Relaxed structures: Amm2 BaTiO3(100) on Fm-3m CaTe(100)

5 cells of BaTiO3(100) on 4 of CaTe(100), with [01-3] along [011]; the film is strained by +0.4% and +0.1% in the plane and +0.1% along its normal. The learned potential PET-MAD placed the film on the substrate, for up to three pairs of terminations. DFT then relaxed up to 6 Å on each side of the interface, with the rest of the substrate held and the rest of the film rigid, and the same atoms of each slab alone.

The interface (25 Ba, 24 Ca, 75 O, 24 Te and 25 Ti atoms), relaxed in r2SCAN+rVV10:
173
Lattice="8.994 0 0 0 8.994 0 0 0 50.4" pbc="T T F"
Te 0.003 -0.001 6.892
Te 4.5 -0.001 6.892
Te 0.003 4.496 6.892
Te 4.5 4.496 6.892
Ca 2.253 2.248 7.056
Ca 6.75 2.248 7.056
Ca 2.253 6.745 7.056
Ca 6.75 6.745 7.056
Ca 0.007 0.003 10.097
Ca 4.504 0.003 10.097
Te 2.251 2.25 10.149
Te 6.748 2.25 10.149
Ca 0.007 4.5 10.097
Ca 4.504 4.5 10.097
Te 2.251 6.747 10.149
Te 6.748 6.747 10.149
Te 0 0 13.302
Te 4.497 0 13.302
Ca 2.248 2.248 13.302
Ca 6.745 2.248 13.302
Te 0 4.497 13.302
Te 4.497 4.497 13.302
Ca 2.248 6.745 13.302
Ca 6.745 6.745 13.302
Ca 0 0 16.482
Ca 4.497 0 16.482
Te 2.248 2.248 16.482
Te 6.745 2.248 16.482
Ca 0 4.497 16.482
Ca 4.497 4.497 16.482
Te 2.248 6.745 16.482
Te 6.745 6.745 16.482
Ca 2.276 2.179 19.642
Ca 6.675 2.214 19.641
Te 0.002 4.497 19.584
Ca 6.708 6.81 19.645
Te 4.484 4.5 19.685
Ca 2.305 6.784 19.663
Te 4.489 8.992 19.653
Te 8.989 8.993 19.705
Ca 8.96 4.481 22.54
Te 6.623 2.308 22.822
Te 6.78 6.821 22.836
Te 2.172 2.147 22.857
Ca 4.48 4.492 22.886
Te 2.337 6.676 22.918
Ca 8.969 8.985 22.96
Ca 4.511 8.981 23.906
O 8.696 8.895 25.316
O 4.437 4.684 25.372
O 5.156 7.357 25.584
O 2.655 8.477 25.577
O 6.143 0.958 25.703
Ti 2.062 1.192 25.69
O 3.672 1.957 25.718
Ti 5.657 2.678 25.741
Ti 3.627 6.27 25.671
Ti 7.26 7.893 25.684
O 0.843 2.831 25.848
O 7.203 3.633 25.86
O 1.694 5.439 25.879
O 8.044 6.259 25.86
Ti 0.108 4.523 26.007
Ba 8.151 1.74 27.598
O 3.581 6.355 27.616
Ba 0.973 7.346 27.564
O 7.156 8.124 27.637
Ba 4.535 0.029 27.656
O 1.781 1.016 27.665
O 5.375 2.802 27.682
Ba 2.799 3.679 27.674
Ba 6.285 5.424 27.672
O 8.953 4.552 27.81
O 8.933 0.038 29.648
Ti 1.935 0.939 29.658
O 6.263 0.999 29.653
O 3.549 1.844 29.671
Ti 5.548 2.706 29.669
O 0.883 2.797 29.694
O 7.146 3.635 29.686
Ti 0.147 4.509 29.726
O 4.453 4.62 29.672
O 1.755 5.458 29.676
Ti 3.708 6.327 29.684
O 8.053 6.398 29.675
O 5.332 7.245 29.664
Ti 7.329 8.093 29.662
O 2.659 8.197 29.651
Ba 4.556 0.044 31.648
O 1.773 0.971 31.649
Ba 8.154 1.843 31.648
O 5.371 2.77 31.649
Ba 2.758 3.641 31.648
O 8.969 4.568 31.649
Ba 6.355 5.44 31.648
O 3.572 6.367 31.649
Ba 0.959 7.239 31.648
O 7.17 8.166 31.649
O 8.942 0.025 33.637
Ti 1.939 0.924 33.636
O 6.243 0.995 33.636
O 3.545 1.823 33.637
Ti 5.537 2.723 33.636
O 0.847 2.794 33.636
O 7.143 3.622 33.637
Ti 0.141 4.522 33.636
O 4.444 4.593 33.636
O 1.746 5.421 33.637
Ti 3.738 6.32 33.636
O 8.042 6.392 33.636
O 5.344 7.22 33.637
Ti 7.336 8.119 33.636
O 2.646 8.191 33.636
Ba 4.556 0.044 35.625
O 1.773 0.971 35.626
Ba 8.154 1.843 35.625
O 5.371 2.77 35.626
Ba 2.758 3.641 35.625
O 8.969 4.568 35.626
Ba 6.355 5.44 35.625
O 3.572 6.367 35.626
Ba 0.959 7.239 35.625
O 7.17 8.166 35.626
O 8.942 0.025 37.614
Ti 1.939 0.924 37.612
O 6.243 0.995 37.613
O 3.545 1.823 37.614
Ti 5.537 2.723 37.612
O 0.847 2.794 37.613
O 7.143 3.622 37.614
Ti 0.141 4.522 37.612
O 4.444 4.593 37.613
O 1.746 5.421 37.614
Ti 3.738 6.32 37.612
O 8.042 6.392 37.613
O 5.344 7.22 37.614
Ti 7.336 8.119 37.612
O 2.646 8.191 37.613
Ba 4.554 0.043 39.574
O 1.773 0.968 39.582
Ba 8.152 1.841 39.574
O 5.37 2.767 39.582
Ba 2.756 3.64 39.574
O 8.968 4.566 39.582
Ba 6.353 5.439 39.574
O 3.572 6.365 39.582
Ba 0.957 7.238 39.574
O 7.169 8.164 39.582
O 8.967 0.045 41.609
Ti 1.896 0.926 41.622
O 6.278 0.984 41.609
O 3.57 1.844 41.609
Ti 5.494 2.725 41.622
O 0.881 2.783 41.609
O 7.168 3.643 41.609
Ti 0.097 4.524 41.622
O 4.479 4.582 41.609
O 1.771 5.441 41.609
Ti 3.695 6.322 41.622
O 8.077 6.381 41.609
O 5.369 7.24 41.609
Ti 7.293 8.121 41.622
O 2.68 8.179 41.609
Ba 4.558 0.041 43.463
O 1.771 0.967 43.512
Ba 8.155 1.84 43.463
O 5.369 2.766 43.512
Ba 2.759 3.638 43.463
O 8.966 4.565 43.512
Ba 6.357 5.437 43.463
O 3.57 6.364 43.512
Ba 0.96 7.236 43.463
O 7.167 8.163 43.512

The strained slab of Amm2 BaTiO3(100) alone (25 Ba, 75 O and 25 Ti atoms), relaxed in r2SCAN+rVV10:
125
Lattice="8.994 0 0 0 8.994 0 0 0 32" pbc="T T F"
O 8.879 0.052 7.091
O 6.207 1.032 7.09
O 3.482 1.851 7.091
O 0.81 2.831 7.09
O 7.08 3.65 7.091
O 4.408 4.63 7.09
O 1.684 5.449 7.091
O 8.005 6.429 7.09
O 5.281 7.247 7.091
O 2.609 8.227 7.09
Ti 1.937 0.912 7.21
Ti 5.535 2.711 7.21
Ti 0.138 4.509 7.21
Ti 3.736 6.308 7.21
Ti 7.334 8.107 7.21
Ba 4.551 0.042 9.002
Ba 8.148 1.84 9.002
Ba 2.752 3.639 9.002
Ba 6.35 5.438 9.002
Ba 0.953 7.237 9.002
O 1.772 0.967 9.086
O 5.369 2.765 9.086
O 8.967 4.564 9.086
O 3.57 6.363 9.086
O 7.168 8.162 9.086
O 8.933 0.043 11.071
Ti 1.941 0.911 11.088
O 6.255 1.006 11.071
O 3.537 1.841 11.071
Ti 5.538 2.71 11.088
O 0.859 2.805 11.071
O 7.135 3.64 11.071
Ti 0.142 4.509 11.088
O 4.456 4.603 11.071
O 1.738 5.439 11.071
Ti 3.739 6.307 11.088
O 8.054 6.402 11.071
O 5.336 7.238 11.071
Ti 7.337 8.106 11.088
O 2.657 8.201 11.071
Ba 4.559 0.04 13.046
O 1.776 0.967 13.047
Ba 8.156 1.839 13.046
O 5.373 2.765 13.047
Ba 2.76 3.637 13.046
O 8.971 4.564 13.047
Ba 6.357 5.436 13.046
O 3.574 6.363 13.047
Ba 0.961 7.235 13.046
O 7.172 8.162 13.047
O 8.944 0.02 15.035
Ti 1.942 0.92 15.034
O 6.246 0.991 15.034
O 3.548 1.819 15.035
Ti 5.539 2.719 15.034
O 0.849 2.79 15.034
O 7.145 3.618 15.035
Ti 0.143 4.518 15.034
O 4.447 4.589 15.034
O 1.749 5.417 15.035
Ti 3.74 6.316 15.034
O 8.044 6.388 15.034
O 5.346 7.216 15.035
Ti 7.338 8.115 15.034
O 2.648 8.187 15.034
Ba 4.559 0.04 17.023
O 1.776 0.967 17.024
Ba 8.156 1.839 17.023
O 5.373 2.765 17.024
Ba 2.76 3.637 17.023
O 8.971 4.564 17.024
Ba 6.357 5.436 17.023
O 3.574 6.363 17.024
Ba 0.961 7.235 17.023
O 7.172 8.162 17.024
O 8.944 0.02 19.012
Ti 1.942 0.92 19.01
O 6.246 0.991 19.011
O 3.548 1.819 19.012
Ti 5.539 2.719 19.01
O 0.849 2.79 19.011
O 7.145 3.618 19.012
Ti 0.143 4.518 19.01
O 4.447 4.589 19.011
O 1.749 5.417 19.012
Ti 3.74 6.316 19.01
O 8.044 6.388 19.011
O 5.346 7.216 19.012
Ti 7.338 8.115 19.01
O 2.648 8.187 19.011
Ba 4.557 0.038 20.972
O 1.775 0.964 20.98
Ba 8.154 1.837 20.972
O 5.373 2.763 20.98
Ba 2.758 3.636 20.972
O 8.97 4.562 20.98
Ba 6.356 5.435 20.972
O 3.574 6.361 20.98
Ba 0.959 7.234 20.972
O 7.171 8.16 20.98
O 8.969 0.041 23.007
Ti 1.899 0.922 23.02
O 6.28 0.98 23.008
O 3.572 1.84 23.007
Ti 5.496 2.721 23.02
O 0.884 2.779 23.008
O 7.17 3.638 23.007
Ti 0.1 4.519 23.02
O 4.481 4.578 23.008
O 1.774 5.437 23.007
Ti 3.697 6.318 23.02
O 8.079 6.377 23.008
O 5.371 7.236 23.007
Ti 7.295 8.117 23.02
O 2.683 8.175 23.008
Ba 4.56 0.037 24.861
O 1.773 0.963 24.91
Ba 8.158 1.835 24.861
O 5.371 2.762 24.91
Ba 2.761 3.634 24.861
O 8.968 4.561 24.91
Ba 6.359 5.433 24.861
O 3.572 6.36 24.91
Ba 0.963 7.232 24.861
O 7.17 8.159 24.91

The interface (25 Ba, 24 Ca, 75 O, 24 Te and 25 Ti atoms), relaxed in r2SCAN+rVV10:
173
Lattice="8.994 0 0 0 8.994 0 0 0 50.4" pbc="T T F"
Te 0.003 -0.001 6.545
Te 4.5 -0.001 6.545
Te 0.003 4.496 6.545
Te 4.5 4.496 6.545
Ca 2.253 2.248 6.709
Ca 6.75 2.248 6.709
Ca 2.253 6.745 6.709
Ca 6.75 6.745 6.709
Ca 0.007 0.003 9.75
Ca 4.504 0.003 9.75
Te 2.251 2.25 9.802
Te 6.748 2.25 9.802
Ca 0.007 4.5 9.75
Ca 4.504 4.5 9.75
Te 2.251 6.747 9.802
Te 6.748 6.747 9.802
Te 0 0 12.956
Te 4.497 0 12.956
Ca 2.248 2.248 12.956
Ca 6.745 2.248 12.956
Te 0 4.497 12.956
Te 4.497 4.497 12.956
Ca 2.248 6.745 12.956
Ca 6.745 6.745 12.956
Ca 0 0 16.135
Ca 4.497 0 16.135
Te 2.248 2.248 16.135
Te 6.745 2.248 16.135
Ca 0 4.497 16.135
Ca 4.497 4.497 16.135
Te 2.248 6.745 16.135
Te 6.745 6.745 16.135
Te 8.992 8.988 19.213
Ca 2.284 2.272 19.34
Ca 6.713 2.279 19.338
Te 8.992 4.489 19.262
Ca 2.276 6.701 19.339
Ca 6.706 6.708 19.336
Te 4.494 8.987 19.261
Te 4.495 4.49 19.361
Ca 8.989 8.984 22.195
Ca 8.988 4.487 22.295
Ca 4.494 8.98 22.293
Te 2.222 2.188 22.578
Te 6.789 2.214 22.574
Te 2.197 6.756 22.573
Te 6.763 6.78 22.566
Ca 4.495 4.476 23.156
O 4.48 4.475 25.29
Ba 1.873 5.361 26.033
Ba 5.449 7.094 26.042
O 6.238 0.835 26.104
Ba 3.618 1.803 26.05
O 0.835 2.696 26.101
Ba 7.159 3.537 26.065
O 8.103 6.246 26.1
O 2.688 8.106 26.101
Ba 0.044 8.938 26.083
Ti 6.368 0.797 27.939
Ti 0.94 2.64 27.93
O 5.332 2.742 27.915
O 2.712 3.591 27.91
O 6.199 5.333 27.915
O 3.591 6.234 27.911
Ti 8.203 6.222 27.94
Ti 2.79 8.055 27.934
O 1.78 0.895 27.982
O 8.066 1.751 27.984
O 8.973 4.48 28.017
O 0.871 7.152 27.987
O 7.182 8.081 27.988
O 4.471 8.939 28.017
Ti 4.533 4.445 28.148
O 6.252 0.892 30.017
Ba 3.613 1.708 30.005
O 0.888 2.682 30.015
Ba 7.271 3.526 30.005
O 4.471 4.469 29.969
Ba 1.795 5.365 30.008
O 8.046 6.258 30.018
Ba 5.456 7.184 30.007
O 2.675 8.051 30.015
Ba 0.044 8.944 30.006
Ti 6.427 0.828 31.983
O 1.736 0.899 31.984
O 8.033 1.727 31.985
Ti 1.03 2.627 31.983
O 5.334 2.698 31.984
O 2.636 3.526 31.985
Ti 4.628 4.426 31.983
O 8.932 4.497 31.984
O 6.234 5.325 31.985
Ti 8.225 6.224 31.983
O 3.535 6.296 31.984
O 0.837 7.124 31.985
Ti 2.829 8.023 31.983
O 7.133 8.095 31.984
O 4.435 8.923 31.985
O 6.261 0.875 33.973
Ba 3.647 1.747 33.972
O 0.864 2.674 33.973
Ba 7.245 3.545 33.972
O 4.462 4.472 33.973
Ba 1.848 5.344 33.972
O 8.059 6.271 33.973
Ba 5.446 7.143 33.972
O 2.663 8.07 33.973
Ba 0.05 8.942 33.972
Ti 6.427 0.828 35.96
O 1.736 0.899 35.96
O 8.033 1.727 35.961
Ti 1.03 2.627 35.96
O 5.334 2.698 35.96
O 2.636 3.526 35.961
Ti 4.628 4.426 35.96
O 8.932 4.497 35.96
O 6.234 5.325 35.961
Ti 8.225 6.224 35.96
O 3.535 6.296 35.96
O 0.837 7.124 35.961
Ti 2.829 8.023 35.96
O 7.133 8.095 35.96
O 4.435 8.923 35.961
O 6.261 0.875 37.95
Ba 3.647 1.747 37.949
O 0.864 2.674 37.95
Ba 7.245 3.545 37.949
O 4.462 4.472 37.95
Ba 1.848 5.344 37.949
O 8.059 6.271 37.95
Ba 5.446 7.143 37.949
O 2.663 8.07 37.95
Ba 0.05 8.942 37.949
Ti 6.426 0.819 39.908
O 1.746 0.913 39.925
O 8.023 1.75 39.925
Ti 1.03 2.618 39.908
O 5.344 2.712 39.925
O 2.626 3.549 39.925
Ti 4.627 4.417 39.908
O 8.942 4.51 39.925
O 6.224 5.348 39.925
Ti 8.225 6.216 39.908
O 3.545 6.309 39.925
O 0.828 7.146 39.925
Ti 2.828 8.014 39.908
O 7.143 8.108 39.925
O 4.425 8.945 39.925
O 6.258 0.874 41.91
O 0.862 2.673 41.91
O 4.46 4.471 41.91
O 8.057 6.27 41.91
O 2.661 8.069 41.91
Ba 3.64 1.748 41.994
Ba 7.238 3.547 41.994
Ba 1.842 5.346 41.994
Ba 5.439 7.145 41.994
Ba 0.043 8.943 41.994
Ti 6.423 0.82 43.786
Ti 1.026 2.619 43.786
Ti 4.624 4.418 43.786
Ti 8.222 6.216 43.786
Ti 2.825 8.015 43.786
O 1.698 0.941 43.907
O 7.967 1.759 43.906
O 5.295 2.739 43.907
O 2.571 3.557 43.906
O 8.893 4.538 43.907
O 6.168 5.356 43.906
O 3.496 6.337 43.907
O 0.772 7.155 43.906
O 7.094 8.136 43.907
O 4.37 8.954 43.906

The strained slab of Amm2 BaTiO3(100) alone (25 Ba, 75 O and 25 Ti atoms), relaxed in r2SCAN+rVV10:
125
Lattice="8.994 0 0 0 8.994 0 0 0 32" pbc="T T F"
O 6.261 0.871 7.086
Ba 3.64 1.744 7.138
O 0.864 2.669 7.085
Ba 7.237 3.543 7.138
O 4.462 4.469 7.085
Ba 1.841 5.341 7.138
O 8.059 6.268 7.086
Ba 5.439 7.14 7.137
O 2.663 8.066 7.086
Ba 0.043 8.939 7.137
Ti 6.38 0.83 8.977
O 1.773 0.888 8.994
O 8.057 1.75 8.995
Ti 0.983 2.628 8.977
O 5.37 2.687 8.994
O 2.66 3.549 8.994
Ti 4.581 4.428 8.978
O 8.967 4.486 8.994
O 6.258 5.348 8.995
Ti 8.179 6.226 8.978
O 3.571 6.285 8.994
O 0.862 7.146 8.994
Ti 2.782 8.025 8.978
O 7.169 8.084 8.994
O 4.46 8.945 8.994
O 6.261 0.872 11.012
Ba 3.639 1.746 11.027
O 0.865 2.671 11.012
Ba 7.236 3.545 11.027
O 4.462 4.47 11.012
Ba 1.84 5.343 11.027
O 8.06 6.268 11.012
Ba 5.438 7.143 11.027
O 2.663 8.067 11.012
Ba 0.041 8.941 11.027
Ti 6.424 0.827 12.987
O 1.734 0.899 12.988
O 8.03 1.727 12.989
Ti 1.028 2.626 12.987
O 5.331 2.698 12.988
O 2.634 3.526 12.989
Ti 4.625 4.425 12.987
O 8.929 4.497 12.988
O 6.231 5.324 12.989
Ti 8.223 6.224 12.987
O 3.533 6.295 12.988
O 0.835 7.123 12.989
Ti 2.826 8.023 12.987
O 7.13 8.094 12.988
O 4.432 8.922 12.989
O 6.258 0.874 14.977
Ba 3.645 1.746 14.976
O 0.862 2.673 14.977
Ba 7.242 3.545 14.976
O 4.459 4.472 14.977
Ba 1.846 5.344 14.976
O 8.057 6.271 14.977
Ba 5.443 7.142 14.976
O 2.66 8.069 14.977
Ba 0.047 8.941 14.976
Ti 6.424 0.827 16.964
O 1.734 0.899 16.964
O 8.03 1.727 16.965
Ti 1.028 2.626 16.964
O 5.331 2.698 16.964
O 2.634 3.526 16.965
Ti 4.625 4.425 16.964
O 8.929 4.497 16.964
O 6.231 5.324 16.965
Ti 8.223 6.224 16.964
O 3.533 6.295 16.964
O 0.835 7.123 16.965
Ti 2.826 8.023 16.964
O 7.13 8.094 16.964
O 4.432 8.922 16.965
O 6.258 0.874 18.954
Ba 3.645 1.746 18.953
O 0.862 2.673 18.954
Ba 7.242 3.545 18.953
O 4.459 4.472 18.954
Ba 1.846 5.344 18.953
O 8.057 6.271 18.954
Ba 5.443 7.142 18.953
O 2.66 8.069 18.954
Ba 0.047 8.941 18.953
Ti 6.423 0.819 20.913
O 1.744 0.912 20.929
O 8.02 1.749 20.929
Ti 1.027 2.617 20.913
O 5.341 2.711 20.929
O 2.624 3.548 20.929
Ti 4.625 4.416 20.913
O 8.939 4.51 20.929
O 6.221 5.347 20.929
Ti 8.222 6.215 20.913
O 3.543 6.309 20.929
O 0.825 7.146 20.929
Ti 2.826 8.014 20.913
O 7.14 8.107 20.929
O 4.423 8.944 20.929
O 6.256 0.873 22.914
O 0.859 2.672 22.914
O 4.457 4.471 22.914
O 8.055 6.27 22.914
O 2.658 8.068 22.914
Ba 3.638 1.748 22.998
Ba 7.235 3.546 22.998
Ba 1.839 5.345 22.998
Ba 5.437 7.144 22.998
Ba 0.04 8.943 22.998
Ti 6.42 0.819 24.79
Ti 1.024 2.618 24.79
Ti 4.622 4.417 24.79
Ti 8.219 6.216 24.79
Ti 2.823 8.014 24.79
O 1.695 0.94 24.911
O 7.965 1.758 24.91
O 5.293 2.739 24.911
O 2.568 3.557 24.91
O 8.89 4.538 24.911
O 6.166 5.356 24.91
O 3.494 6.336 24.911
O 0.769 7.154 24.91
O 7.091 8.135 24.911
O 4.367 8.953 24.91
